Relaxed point defects in Sr7W4O19 (C2/m)

Each is one defect in a periodic cell, named by the atoms that it adds and removes. Nearby atoms may have rearranged, and its site needn't be the most stable one. Unless it was free, the lattice is the bulk crystal's, which may come from another functional.

Sb in place of one W atom (O57SbSr21W11, atomic moments summing to 0.9 μB), relaxed in r2SCAN:
90
Lattice="-1.4906 0 10.3359 6.8632 -8.3958 0.0035 6.8632 8.3958 0.0035" pbc="T T T"
Sr 6.837 2.815 0.01
O 6.883 5.549 0.017
Sr 2.694 -2.83 0.881
Sr 9.641 -0.031 0.891
Sr 2.795 2.709 0.925
O 9.298 -2.717 1.132
O 2.67 -0.068 1.204
O 9.372 2.902 1.156
O 11.935 -1.353 1.348
O 4.671 -1.252 1.341
O 11.813 1.48 1.328
O 5.082 1.556 1.331
O 4.893 4.335 1.337
O 5.095 -4.159 1.417
W 6.128 -5.599 1.851
Sb 6.125 0.033 1.885
W 6.093 5.602 1.877
O 7.495 -7.165 2.087
O 7.696 -4.475 2.221
O 7.155 -1.652 2.184
O 7.746 1.146 2.195
O 7.66 6.803 2.245
O 7.356 4.101 2.258
W 8.782 -2.792 2.905
W 8.842 2.816 2.921
W 1.934 -0.003 2.999
O 9.708 -1.312 3.446
O 2.965 -4.158 3.516
Sr 5.179 -2.687 3.513
Sr 12.049 0.046 3.495
Sr 5.222 2.825 3.5
O 2.933 1.422 3.559
O 9.949 1.554 3.65
O 3.07 4.374 3.605
O 5.78 -5.703 3.669
O 3.013 -1.27 3.748
O 5.68 5.69 3.685
O 5.727 0.08 3.789
O 7.587 -2.906 4.425
O 0.691 -0.008 4.433
O 7.616 2.764 4.434
Sr 8.127 -5.494 4.713
Sr 8.092 0.128 4.714
Sr 8.079 5.615 4.695
Sr 4.154 -5.523 5.638
Sr 4.164 0.096 5.668
Sr 4.125 5.668 5.659
O 4.632 -2.932 5.906
O 11.48 -0.093 5.902
O 4.621 2.77 5.911
O 6.562 -5.573 6.662
O 9.161 -1.273 6.718
O 6.563 0.114 6.699
O 2.309 1.513 6.736
O 9.164 4.302 6.719
O 6.534 5.667 6.655
O 9.265 -4.168 6.806
Sr 7.011 -2.756 6.832
O 2.408 -1.389 6.803
O 9.29 1.442 6.838
Sr 0.142 0.035 6.855
Sr 6.999 2.816 6.86
W 3.404 -2.8 7.398
W 10.271 0.007 7.418
W 3.399 2.816 7.421
O 4.86 -1.491 8.03
O 4.885 -7.125 8.082
O 4.604 -4.428 8.103
O 4.601 1.237 8.127
O 4.851 4.119 8.097
O 4.585 6.796 8.128
W 6.147 -5.607 8.467
W 6.129 -0.001 8.493
W 6.134 5.592 8.464
O 7.182 -4.176 8.974
O 0.313 -1.378 8.991
O 7.306 -1.318 8.997
O 7.312 4.279 8.98
O 7.161 1.407 9.072
O 0.443 1.48 9.056
O 2.917 -2.789 9.182
O 9.75 0.052 9.191
O 2.871 2.898 9.183
Sr 9.485 -2.833 9.442
Sr 2.677 -0.024 9.419
Sr 9.505 2.786 9.421
O 5.336 -5.632 10.317
Sr 5.385 -2.822 10.286
O 5.27 -0.144 10.311
Sr 12.2 -0.021 10.308

C in place of one O atom (CO56Sr21W12, charge -2), loosely relaxed in r2SCAN:
90
Lattice="-1.4906 0 10.3359 6.8632 -8.3958 0.0035 6.8632 8.3958 0.0035" pbc="T T T"
Sr 6.864 -8.39 0.005
C 6.866 -5.596 0.005
Sr 6.863 -2.805 0.005
O 6.863 0.045 0.004
Sr 6.864 2.799 0.005
O 6.863 5.551 0.004
Sr 2.721 -2.792 0.938
Sr 9.583 -0.008 0.943
Sr 2.738 2.799 0.932
O 9.356 -2.823 1.148
O 2.494 0.022 1.145
O 9.341 2.8 1.179
O 4.99 -1.365 1.323
O 11.854 -1.433 1.328
O 4.978 1.377 1.341
O 4.976 4.221 1.34
O 4.881 -4.194 1.386
O 11.743 1.396 1.385
W 6.032 -5.598 1.744
W 6.092 0.002 1.874
W 6.092 5.594 1.873
O 7.515 -1.328 2.197
O 7.496 1.357 2.241
O 7.493 4.235 2.242
O 7.519 6.92 2.197
O 7.459 -7.018 2.335
O 7.46 -4.182 2.339
W 8.812 -2.821 2.919
W 1.95 0.021 2.916
W 8.825 2.799 2.954
Sr 5.258 -2.863 3.493
O 3.017 -1.36 3.526
O 9.879 -1.439 3.528
Sr 12.12 0.066 3.497
Sr 5.227 2.799 3.503
O 2.99 -4.238 3.606
O 3.008 1.356 3.587
O 9.853 1.439 3.609
O 3.009 4.241 3.588
O 5.694 -5.602 3.728
O 5.685 0.004 3.683
O 5.685 5.594 3.683
O 7.577 2.799 4.446
O 7.632 -2.671 4.475
O 0.769 -0.127 4.472
Sr 8.005 -5.598 4.658
Sr 8.116 -0.045 4.703
Sr 8.117 5.641 4.703
Sr 4.122 -0.045 5.644
Sr 4.122 5.642 5.644
Sr 4.231 -5.598 5.686
O 4.605 -2.676 5.871
O 11.469 -0.124 5.875
O 4.661 2.796 5.899
O 6.541 -5.602 6.62
O 9.247 -4.24 6.737
O 6.553 0.001 6.663
O 2.385 1.438 6.737
O 6.553 5.594 6.663
O 2.358 -1.44 6.815
O 9.222 -1.362 6.819
Sr 0.118 0.06 6.85
O 9.227 1.355 6.76
Sr 7.011 2.797 6.842
O 9.229 4.239 6.76
Sr 6.981 -2.86 6.851
W 3.425 -2.821 7.427
W 10.288 0.021 7.431
W 3.412 2.798 7.391
O 4.773 -7.015 8.013
O 4.78 -4.179 8.01
O 4.719 -1.326 8.147
O 4.744 1.36 8.103
O 4.741 4.239 8.102
O 4.723 6.925 8.148
W 6.146 0.002 8.473
W 6.147 5.594 8.473
W 6.208 -5.597 8.601
O 7.359 -4.196 8.959
O 0.385 -1.435 9.02
O 7.246 -1.368 9.022
O 0.493 1.395 8.957
O 7.261 1.375 9.005
O 7.26 4.219 9.004
O 2.881 -2.822 9.198
O 9.742 0.015 9.202
O 2.897 2.797 9.166
Sr 9.519 -2.79 9.406
Sr 2.656 -0.008 9.404
Sr 9.501 2.797 9.413

C in place of one O atom (CO56Sr21W12), loosely relaxed in r2SCAN:
90
Lattice="-1.4906 0 10.3359 6.8632 -8.3958 0.0035 6.8632 8.3958 0.0035" pbc="T T T"
O 6.861 -5.53 0.007
Sr 9.701 0.049 0.898
Sr 2.63 2.916 0.859
Sr 2.793 -2.691 0.962
O 9.229 2.688 1.123
O 9.351 -2.839 1.192
O 4.494 0.997 1.228
O 11.833 -1.469 1.307
O 11.905 1.386 1.338
O 4.892 -4.304 1.358
O 5.19 -1.519 1.359
C 3.328 0.367 1.514
O 5.09 4.161 1.455
W 6.092 -5.598 1.89
W 6.227 -0.088 1.873
W 6.143 5.614 1.862
O 7.521 7.128 2.007
O 7 1.671 2.104
O 7.587 -6.842 2.23
O 7.764 -1.051 2.215
O 7.383 -4.109 2.254
O 7.698 4.472 2.255
W 2.071 0.028 2.79
W 8.74 2.796 2.911
W 8.863 -2.835 2.974
O 9.637 1.269 3.365
Sr 5.141 -2.861 3.522
O 2.976 -1.517 3.532
Sr 12.206 -0.034 3.513
Sr 5.104 2.674 3.51
O 5.713 -0.088 3.647
O 2.954 4.158 3.586
O 5.658 -5.651 3.696
O 9.956 -1.552 3.662
O 9.903 3.962 3.659
O 5.766 5.715 3.673
O 3.037 1.314 3.863
O 7.569 -2.641 4.384
O 7.528 2.759 4.396
O 0.762 -0.019 4.524
Sr 8.085 -5.791 4.703
Sr 8.129 5.664 4.684
Sr 8.122 -0.092 4.752
Sr 4.036 -0.088 5.578
Sr 4.127 -5.646 5.684
Sr 4.186 5.566 5.671
O 4.607 -2.791 5.927
O 11.458 0.063 5.897
O 4.628 2.862 5.92
O 6.54 -5.633 6.665
O 9.178 -4.278 6.709
O 6.522 -0.071 6.652
O 9.178 1.308 6.726
O 6.583 5.655 6.68
Sr 7.005 -2.817 6.834
O 9.242 -1.408 6.809
Sr 0.124 -0.036 6.828
Sr 7.008 2.797 6.814
O 9.219 4.209 6.784
O 2.337 -1.458 6.856
O 2.372 1.405 6.893
W 3.397 -2.832 7.438
W 10.258 -0.005 7.417
W 3.402 2.828 7.405
O 4.688 4.353 8.042
O 4.652 -6.873 8.12
O 4.763 -4.21 8.098
O 4.771 1.408 8.096
O 4.787 7.044 8.099
O 4.687 -1.33 8.159
W 6.135 -5.607 8.466
W 6.143 0.009 8.455
W 6.16 5.612 8.485
O 7.285 1.357 8.946
O 7.261 -4.233 8.979
O 0.341 1.412 9.038
O 7.229 4.207 8.973
O 0.386 -1.438 9.115
O 7.206 -1.369 9.054
O 2.875 -2.87 9.212
Sr 2.711 0.011 9.192
O 9.732 -0.003 9.188
O 2.918 2.891 9.199
Sr 9.54 -2.785 9.427
Sr 9.481 2.848 9.467
Sr 5.377 -2.844 10.292
Sr 12.154 0.026 10.293
O 5.316 0.119 10.324
Sr 5.39 2.841 10.253
O 5.292 5.539 10.284

C in place of one O atom (CO56Sr21W12, charge +2, atomic moments summing to 1.3 μB), loosely relaxed in r2SCAN:
90
Lattice="-1.4906 0 10.3359 6.8632 -8.3958 0.0035 6.8632 8.3958 0.0035" pbc="T T T"
O 6.873 -5.522 0.013
Sr 2.61 2.999 0.823
Sr 2.762 -2.787 0.888
Sr 9.709 0.052 0.86
O 9.232 2.729 1.12
O 9.371 -2.825 1.193
O 11.878 -1.453 1.314
O 4.369 1.019 1.321
O 11.916 1.388 1.332
O 4.912 -4.3 1.365
O 5.146 -1.491 1.399
C 3.286 0.335 1.473
O 5.075 4.156 1.478
W 6.132 5.58 1.848
W 6.1 -5.598 1.868
W 6.259 -0.104 1.881
O 0.77 -1.217 1.98
O 6.989 1.664 2.091
O 7.667 -6.854 2.189
O 7.763 -1.061 2.203
O 7.41 -4.118 2.252
O 7.699 4.488 2.277
W 8.755 2.794 2.906
W 8.88 -2.847 2.971
W 1.908 -0.021 3.004
O 9.636 1.259 3.35
Sr 5.164 -2.875 3.524
Sr 12.049 -0.032 3.496
Sr 5.121 2.654 3.525
O 2.931 -1.458 3.593
O 9.927 3.958 3.642
O 2.986 4.152 3.572
O 5.704 -5.7 3.677
O 9.952 -1.55 3.664
O 5.715 -0.063 3.654
O 5.819 5.793 3.66
O 3.002 1.263 3.829
O 7.584 -2.671 4.383
O 7.542 2.793 4.391
O 0.699 0.02 4.48
Sr 8.091 -5.678 4.716
Sr 8.128 5.512 4.731
Sr 8.141 -0.108 4.768
Sr 4.124 -0.084 5.648
Sr 4.147 -5.654 5.686
Sr 4.194 5.563 5.666
O 4.606 -2.78 5.91
O 11.46 0.068 5.901
O 4.63 2.893 5.92
O 6.553 -5.667 6.66
O 9.172 -4.272 6.723
O 6.56 -0.078 6.672
O 9.177 1.306 6.737
O 6.579 5.628 6.677
Sr 6.995 -2.809 6.845
O 2.33 -1.468 6.814
O 9.257 -1.418 6.831
O 2.385 1.409 6.842
Sr 7.009 2.77 6.828
O 9.228 4.195 6.78
Sr 0.098 -0.031 6.86
W 3.396 -2.834 7.42
W 10.261 -0.003 7.419
W 3.399 2.831 7.402
O 4.643 -6.856 8.128
O 4.788 -4.196 8.076
O 4.673 -1.307 8.124
O 4.793 1.416 8.054
O 4.66 4.381 8.083
O 4.819 7.065 8.104
W 6.14 -5.605 8.455
W 6.131 0.007 8.459
W 6.16 5.614 8.476
O 7.269 -4.235 8.973
O 7.267 1.344 8.997
O 0.339 1.409 9.045
O 7.227 4.206 8.971
O 0.405 -1.445 9.106
O 7.169 -1.367 9.097
Sr 2.713 0.025 9.144
O 2.893 -2.871 9.197
O 9.739 -0.017 9.191
O 2.924 2.828 9.195
Sr 9.535 -2.748 9.379
Sr 9.496 2.827 9.426
Sr 5.396 2.835 10.233
Sr 5.344 -2.844 10.28
Sr 12.153 0.03 10.287
O 5.212 0.128 10.322
O 5.337 5.553 10.327

C in place of one O atom (CO56Sr21W12, charge +4), loosely relaxed in r2SCAN:
90
Lattice="-1.4906 0 10.3359 6.8632 -8.3958 0.0035 6.8632 8.3958 0.0035" pbc="T T T"
O 6.871 -5.527 0.014
Sr 2.634 3.054 0.722
Sr 2.737 -2.99 0.797
Sr 9.689 0.018 0.841
O 9.283 2.748 1.105
O 9.36 -2.836 1.194
O 11.868 -1.444 1.307
O 4.945 -1.34 1.341
O 11.972 1.374 1.313
O 4.944 -4.258 1.425
O 4.965 4.154 1.414
O 4.283 1.227 1.694
W 6.103 -5.567 1.828
W 6.054 5.532 1.775
O 7.686 7.056 1.849
W 6.211 -0.111 1.889
O 7.629 -1.192 2.097
O 0.998 1.379 2.053
O 7.064 1.597 2.148
O 7.525 -4.294 2.276
O 7.585 4.364 2.264
C 3.398 0.883 2.568
W 1.648 -0.184 2.942
W 8.79 2.781 2.883
W 8.889 -2.864 2.971
O 9.679 1.262 3.343
Sr 5.128 -2.789 3.526
Sr 11.913 -0.015 3.487
O 5.793 -5.834 3.638
O 3.077 -4.394 3.567
O 9.886 -1.498 3.625
O 2.887 -1.376 3.595
Sr 5.366 2.912 3.573
O 3.049 4.208 3.63
O 5.833 5.769 3.616
O 5.723 -0.151 3.681
O 3.337 1.408 3.724
O 7.558 -2.721 4.344
O 0.67 0.09 4.447
O 7.655 2.787 4.451
Sr 8.112 -5.611 4.715
Sr 8.115 -0.074 4.757
Sr 8.146 5.407 4.777
Sr 4.157 -5.64 5.652
Sr 4.173 -0.069 5.731
Sr 4.179 5.589 5.661
O 4.585 -2.793 5.909
O 11.459 0.028 5.897
O 4.64 2.907 5.916
O 6.566 -5.662 6.633
O 6.581 -0.116 6.706
O 9.189 1.33 6.746
O 2.373 1.436 6.736
O 6.576 5.629 6.664
O 9.181 -4.245 6.753
Sr 6.978 -2.79 6.825
O 2.324 -1.471 6.82
O 9.222 -1.405 6.807
O 9.219 4.185 6.788
Sr 0.108 -0.027 6.879
Sr 6.998 2.748 6.864
W 3.38 -2.839 7.431
W 10.248 -0.01 7.391
W 3.395 2.819 7.378
O 4.763 1.357 7.988
O 4.686 -6.905 8.104
O 4.764 -4.246 8.069
O 4.669 -1.344 8.148
O 4.679 4.332 8.096
O 4.769 7.004 8.1
W 6.145 -5.604 8.417
W 6.144 5.598 8.449
W 6.105 0.004 8.476
O 7.252 -4.218 8.938
O 7.225 1.344 9.027
O 7.222 4.203 8.972
O 0.366 -1.457 9.125
O 0.346 1.422 9.055
O 2.893 -2.911 9.208
O 7.126 -1.351 9.175
Sr 2.706 0.008 9.247
O 9.727 -0.005 9.17
O 2.934 2.747 9.177
Sr 9.511 -2.745 9.288
Sr 9.516 2.754 9.324
Sr 12.108 0.029 10.208
Sr 5.392 2.816 10.236
Sr 5.333 -2.839 10.268
O 5.086 0.209 10.324
O 5.31 5.514 10.33

C in place of one O atom (CO56Sr21W12, charge +1, atomic moments summing to 0.7 μB), loosely relaxed in r2SCAN:
90
Lattice="-1.4906 0 10.3359 6.8632 -8.3958 0.0035 6.8632 8.3958 0.0035" pbc="T T T"
O 6.859 -5.524 0.011
Sr 2.793 -2.708 0.941
Sr 9.704 0.047 0.877
Sr 2.606 2.945 0.866
O 9.221 2.696 1.12
O 9.366 -2.829 1.191
O 11.863 -1.453 1.317
O 4.398 0.987 1.269
O 11.892 1.398 1.335
O 4.897 -4.293 1.359
O 5.17 -1.506 1.386
C 3.273 0.337 1.475
O 5.08 4.161 1.469
W 6.087 -5.594 1.887
W 6.244 -0.096 1.874
W 6.137 5.592 1.851
O 0.732 -1.228 1.977
O 6.975 1.678 2.088
O 7.588 -6.838 2.227
O 7.396 -4.107 2.247
O 7.762 -1.058 2.208
O 7.701 4.489 2.257
W 1.995 -0.006 2.892
W 8.745 2.796 2.906
W 8.871 -2.845 2.968
O 9.63 1.265 3.361
Sr 5.151 -2.869 3.527
Sr 12.132 -0.027 3.503
Sr 5.115 2.66 3.521
O 2.969 -1.482 3.62
O 5.72 -0.063 3.65
O 9.91 3.963 3.645
O 2.968 4.145 3.569
O 5.667 -5.644 3.694
O 9.957 -1.558 3.661
O 5.804 5.766 3.662
O 3.036 1.266 3.831
O 7.581 -2.661 4.385
O 7.53 2.785 4.388
O 0.732 0.004 4.48
Sr 8.086 -5.747 4.703
Sr 8.137 5.586 4.713
Sr 8.135 -0.109 4.759
Sr 4.082 -0.104 5.61
Sr 4.138 -5.654 5.689
Sr 4.195 5.561 5.669
O 4.613 -2.792 5.922
O 11.459 0.072 5.897
O 4.634 2.885 5.921
O 6.55 -5.667 6.67
O 9.175 -4.281 6.712
O 6.545 -0.073 6.658
O 9.175 1.302 6.73
O 6.586 5.646 6.68
Sr 7.003 -2.822 6.841
O 2.336 -1.469 6.84
O 9.256 -1.419 6.82
Sr 0.116 -0.032 6.829
Sr 7.013 2.783 6.82
O 9.226 4.198 6.786
O 2.386 1.402 6.863
W 3.402 -2.838 7.43
W 10.26 -0.005 7.418
W 3.403 2.826 7.403
O 4.639 -6.86 8.13
O 4.783 -4.2 8.088
O 4.684 -1.314 8.134
O 4.789 1.416 8.072
O 4.672 4.377 8.064
O 4.813 7.066 8.097
W 6.138 -5.612 8.468
W 6.14 0.007 8.453
W 6.164 5.62 8.481
O 7.267 -4.241 8.982
O 7.277 1.349 8.971
O 7.228 4.211 8.973
O 0.402 -1.438 9.113
O 7.189 -1.37 9.071
O 0.338 1.404 9.058
O 2.893 -2.861 9.207
Sr 2.722 0.004 9.152
O 9.733 -0.019 9.189
O 2.925 2.858 9.196
Sr 9.535 -2.773 9.402
Sr 9.482 2.845 9.46
Sr 5.401 2.842 10.235
Sr 5.363 -2.844 10.291
Sr 12.133 0.032 10.285
O 5.264 0.122 10.321
O 5.31 5.558 10.305

C in place of one O atom (CO56Sr21W12, charge +3, atomic moments summing to 0.7 μB), loosely relaxed in r2SCAN:
90
Lattice="-1.4906 0 10.3359 6.8632 -8.3958 0.0035 6.8632 8.3958 0.0035" pbc="T T T"
O 6.891 -5.504 0.009
O 6.891 5.507 0.01
Sr 2.673 -2.913 0.816
Sr 2.674 2.918 0.816
Sr 9.74 0.001 0.881
O 9.343 -2.843 1.164
O 9.34 2.846 1.161
O 11.917 -1.441 1.296
O 11.918 1.443 1.296
O 5.086 -4.17 1.459
O 4.455 -1.088 1.465
O 4.452 1.091 1.468
O 5.087 4.172 1.459
C 3.626 0.005 1.597
W 6.233 0.001 1.844
W 6.151 -5.593 1.86
W 6.151 5.595 1.86
O 7.263 -1.473 2.038
O 0.848 -1.348 2.024
O 0.85 1.354 2.023
O 7.249 1.484 2.037
O 7.637 -4.376 2.341
O 7.64 4.381 2.342
W 8.869 -2.862 2.95
W 8.867 2.863 2.948
W 1.905 0.001 3.029
O 9.779 -1.359 3.427
O 9.772 1.353 3.417
Sr 5.148 -2.727 3.535
Sr 12.037 0.001 3.492
Sr 5.148 2.727 3.535
O 5.786 -5.812 3.659
O 3.118 -4.33 3.682
O 2.942 -1.372 3.735
O 5.747 -0.001 3.651
O 2.945 1.372 3.739
O 3.116 4.327 3.682
O 5.786 5.815 3.659
O 7.594 -2.7 4.378
O 7.595 2.703 4.379
O 0.694 0.006 4.471
Sr 8.119 -5.576 4.734
Sr 8.119 5.574 4.734
Sr 8.164 -0.002 4.778
Sr 4.124 0 5.646
Sr 4.188 -5.626 5.684
Sr 4.187 5.627 5.682
O 4.633 -2.833 5.911
O 11.446 0.002 5.906
O 4.634 2.835 5.913
O 6.577 -5.673 6.661
O 6.609 0.001 6.686
O 6.577 5.673 6.66
O 9.209 -4.229 6.755
Sr 7.017 -2.778 6.835
O 2.368 -1.441 6.827
O 9.221 -1.369 6.812
O 2.369 1.441 6.828
O 9.22 1.369 6.81
Sr 7.018 2.778 6.835
O 9.209 4.23 6.755
Sr 0.091 0.001 6.852
W 3.41 -2.836 7.404
W 10.262 0.001 7.442
W 3.409 2.837 7.404
O 4.742 -6.964 8.137
O 4.738 -4.299 8.068
O 4.758 -1.365 8.063
O 4.76 1.368 8.065
O 4.735 4.304 8.069
O 4.744 6.969 8.137
W 6.123 0.001 8.449
W 6.167 -5.616 8.454
W 6.167 5.618 8.454
O 7.265 -4.217 8.949
O 7.264 4.218 8.948
O 0.391 -1.427 9.08
O 7.188 -1.341 9.12
Sr 2.687 0 9.108
O 7.189 1.342 9.12
O 0.39 1.428 9.08
O 2.946 -2.838 9.201
O 9.73 0 9.208
O 2.946 2.839 9.201
Sr 9.542 -2.779 9.386
Sr 9.542 2.783 9.389
Sr 5.41 -2.87 10.218
Sr 5.41 2.873 10.217
O 5.045 0 10.292
Sr 12.189 0.001 10.306

C in place of one O atom (CO56Sr21W12, charge -1, atomic moments summing to 0.6 μB), loosely relaxed in r2SCAN:
90
Lattice="-1.4906 0 10.3359 6.8632 -8.3958 0.0035 6.8632 8.3958 0.0035" pbc="T T T"
C 6.863 -5.598 0.009
Sr 0.051 -0.007 0.024
O 6.867 0.055 0.013
Sr 6.863 2.797 0.009
O 6.852 5.545 0.005
Sr 2.747 -2.829 0.936
Sr 9.575 -0.034 0.921
Sr 2.784 2.799 0.937
O 9.372 -2.688 1.139
O 2.423 0.174 1.168
O 9.312 2.867 1.171
O 4.913 -1.289 1.27
O 11.727 1.485 1.315
O 4.924 4.286 1.323
O 4.926 -4.149 1.434
O 11.923 -1.372 1.377
O 5.04 1.439 1.386
W 6.018 -5.589 1.831
W 6.088 -0.001 1.872
W 6.099 5.594 1.883
O 7.63 -4.347 2.176
O 7.365 -1.48 2.215
O 7.643 6.79 2.184
O 7.625 1.204 2.255
O 7.354 4.096 2.281
O 7.261 -7.141 2.425
W 8.818 -2.815 2.898
W 1.922 0.017 2.945
W 8.819 2.788 2.951
Sr 5.235 -2.794 3.504
O 9.818 -1.405 3.532
O 3.046 -1.312 3.54
Sr 12.095 0.011 3.519
Sr 5.228 2.82 3.512
O 2.936 -4.202 3.572
O 2.93 1.394 3.604
O 9.927 1.486 3.613
O 3.051 4.278 3.566
O 5.726 -5.385 3.74
O 5.68 0.044 3.681
O 5.689 5.668 3.693
O 7.62 -2.817 4.432
O 0.749 -0.206 4.482
O 7.593 2.707 4.455
Sr 8.036 -5.547 4.684
Sr 8.113 0.01 4.695
Sr 8.116 5.645 4.712
Sr 4.12 -0.052 5.644
Sr 4.201 -5.65 5.673
Sr 4.123 5.582 5.66
O 4.623 -2.597 5.869
O 11.48 0.018 5.925
O 4.644 2.891 5.9
O 6.511 -5.813 6.615
O 9.171 -4.289 6.744
O 6.548 -0.077 6.663
O 6.558 5.542 6.676
Sr 7.006 -2.812 6.839
O 2.326 -1.492 6.809
O 9.284 -1.4 6.828
Sr 0.14 -0.007 6.848
O 9.182 1.314 6.787
O 2.439 1.401 6.778
Sr 7.008 2.775 6.845
O 9.306 4.199 6.752
W 3.451 -2.819 7.405
W 3.417 2.807 7.405
W 10.283 0.015 7.46
O 4.977 -4.055 7.93
O 4.887 1.503 8.07
O 4.604 4.395 8.102
O 4.88 7.079 8.134
O 4.604 -6.848 8.175
O 4.59 -1.193 8.17
W 6.219 -5.607 8.523
W 6.136 0.002 8.473
W 6.147 5.594 8.485
O 0.442 1.345 8.919
O 7.374 -4.288 9.043
O 7.171 -1.43 8.985
O 7.315 1.305 9.034
O 7.192 4.152 8.975
O 0.462 -1.516 9.081
O 2.951 -2.977 9.184
O 9.732 -0.118 9.22
O 2.924 2.72 9.184
Sr 9.523 -2.765 9.441
Sr 2.624 0.03 9.418
Sr 9.452 2.798 9.42
Sr 5.322 -2.794 10.329

Ti in place of one W atom (O57Sr21TiW11), loosely relaxed in r2SCAN:
90
Lattice="-1.4906 0 10.3359 6.8632 -8.3958 0.0035 6.8632 8.3958 0.0035" pbc="T T T"
Sr 6.834 2.809 0.012
O 6.954 -5.614 0.067
Sr 2.811 2.991 0.827
Sr 2.72 -2.895 0.936
Sr 9.592 0.009 0.932
O 9.343 -2.772 1.144
O 9.375 2.806 1.145
O 4.82 -1.287 1.277
O 4.944 1.386 1.304
O 11.856 1.471 1.263
O 4.995 -4.165 1.38
O 11.902 -1.395 1.359
O 1.794 0.816 1.372
O 5.013 4.253 1.367
W 6.085 -5.541 1.792
W 6.04 -0.005 1.827
W 6.147 5.629 1.907
O 7.666 6.796 2.097
O 7.527 -7.112 2.245
O 7.352 -1.473 2.165
O 7.538 1.256 2.156
O 7.475 4.155 2.243
O 7.558 -4.329 2.269
W 8.806 -2.778 2.922
W 8.814 2.774 2.912
Ti 1.979 -0.059 3.218
Sr 5.186 -2.711 3.509
O 9.821 -1.379 3.503
Sr 12.104 0.024 3.508
O 9.878 1.416 3.548
Sr 5.144 2.753 3.487
O 5.793 -5.798 3.618
O 3.023 -4.3 3.581
O 5.692 0.016 3.644
O 3.031 4.309 3.59
O 3.077 -1.425 3.679
O 5.727 5.687 3.702
O 3.011 1.322 3.798
O 7.594 -2.753 4.428
O 7.586 2.692 4.413
O 0.691 -0.168 4.548
Sr 8.148 -5.608 4.671
Sr 8.078 0.027 4.668
Sr 8.148 5.614 4.701
Sr 4.146 -5.614 5.604
Sr 4.121 0 5.635
Sr 4.173 5.602 5.67
O 4.658 -2.899 5.934
O 11.482 0.052 5.91
O 4.642 2.816 5.903
O 6.552 -5.608 6.638
O 9.216 -4.245 6.721
O 6.558 -0.007 6.654
O 6.6 5.65 6.695
Sr 7.039 -2.794 6.841
O 2.392 -1.452 6.838
O 9.24 -1.357 6.752
O 2.368 1.437 6.826
O 9.224 1.376 6.797
Sr 6.996 2.803 6.828
O 9.222 4.219 6.759
Sr 0.134 -0.051 6.871
W 3.423 -2.844 7.427
W 10.267 0.002 7.412
W 3.414 2.823 7.397
O 4.743 4.288 8.033
O 4.75 -1.382 8.107
O 4.736 1.353 8.105
O 4.765 6.99 8.1
O 4.729 -6.943 8.16
O 4.727 -4.296 8.159
W 6.174 -5.622 8.436
W 6.159 0.001 8.462
W 6.167 5.596 8.505
O 7.248 -4.222 8.982
O 7.266 -1.362 9.004
O 0.429 1.428 8.962
O 7.252 1.369 9.01
O 7.254 4.204 8.998
O 0.399 -1.444 9.133
O 2.894 -2.869 9.196
O 9.722 -0.025 9.182
O 2.924 2.877 9.178
Sr 2.747 -0.013 9.27
Sr 9.583 -2.752 9.448
Sr 9.485 2.766 9.355
Sr 5.394 -2.776 10.295
O 5.321 -0.031 10.296
Sr 12.159 -0.03 10.306
O 5.303 5.533 10.285

Ti in place of one W atom (O57Sr21TiW11, charge +2), loosely relaxed in r2SCAN:
90
Lattice="-1.4906 0 10.3359 6.8632 -8.3958 0.0035 6.8632 8.3958 0.0035" pbc="T T T"
O 6.854 -5.519 0.009
Sr 9.657 0.014 0.818
Sr 2.795 -2.811 0.924
Sr 2.609 2.946 0.886
O 9.315 2.69 1.092
O 9.306 -2.715 1.185
O 5.182 -1.467 1.215
O 11.863 -1.435 1.349
O 11.898 1.388 1.305
O 4.921 -4.298 1.387
O 5.052 4.182 1.405
O 3.242 0.414 1.466
Ti 6.347 -0.152 1.681
W 6.088 -5.605 1.841
W 6.136 5.587 1.816
O 0.808 -1.255 1.938
O 4.495 0.947 2.016
O 7.668 -6.984 2.101
O 7.463 -4.207 2.244
O 7.145 1.66 2.212
O 7.662 4.432 2.157
O 7.625 -1.158 2.461
W 8.753 2.742 2.855
W 8.857 -2.814 2.971
W 1.779 0.002 3.108
O 5.082 0.286 3.239
Sr 5.188 -2.788 3.427
O 9.724 1.298 3.415
O 2.921 -1.381 3.527
Sr 11.966 -0.032 3.479
O 9.908 4.02 3.53
O 3.018 4.176 3.511
Sr 5.258 2.861 3.562
O 5.83 5.705 3.64
O 5.758 -5.766 3.658
O 9.952 -1.562 3.718
O 2.781 1.292 3.921
O 7.607 -2.836 4.449
O 7.615 2.902 4.441
O 0.578 -0.173 4.461
Sr 8.171 5.463 4.713
Sr 8.079 -5.481 4.765
Sr 8.212 -0.082 4.762
Sr 4.132 -5.65 5.607
Sr 4.062 -0.005 5.676
Sr 4.196 5.541 5.698
O 4.608 -2.737 5.853
O 11.476 0.119 5.888
O 4.584 2.856 5.928
O 6.52 -0.086 6.553
O 6.56 -5.715 6.673
O 9.192 1.314 6.738
O 6.599 5.535 6.685
O 9.186 -4.263 6.847
O 2.331 -1.475 6.789
O 9.281 -1.396 6.774
Sr 7.014 2.821 6.826
O 9.276 4.185 6.774
Sr 6.972 -2.819 6.855
Sr 0.108 -0.032 6.889
O 2.367 1.408 6.884
W 3.426 -2.822 7.392
W 10.281 0.004 7.403
W 3.408 2.797 7.471
O 4.865 -4.155 8.038
O 4.836 1.407 8.03
O 4.872 7.064 8.021
O 4.675 -1.284 8.117
O 4.674 4.331 8.123
O 4.629 -6.845 8.153
W 6.174 0.012 8.38
W 6.152 -5.623 8.465
W 6.174 5.606 8.488
O 7.34 1.334 8.881
O 7.304 -4.283 9.013
O 7.209 -1.388 8.972
O 7.235 4.209 9.026
O 0.434 -1.463 9.11
O 0.321 1.38 9.079
O 2.911 -2.903 9.162
O 9.762 -0.092 9.177
Sr 2.72 -0.072 9.296
O 2.97 2.681 9.28
Sr 9.523 -2.778 9.377
Sr 9.502 2.826 9.383
Sr 5.37 -2.842 10.257
Sr 12.123 0.007 10.285
O 5.418 0.165 10.278
Sr 5.468 2.815 10.277
O 5.279 5.624 10.273
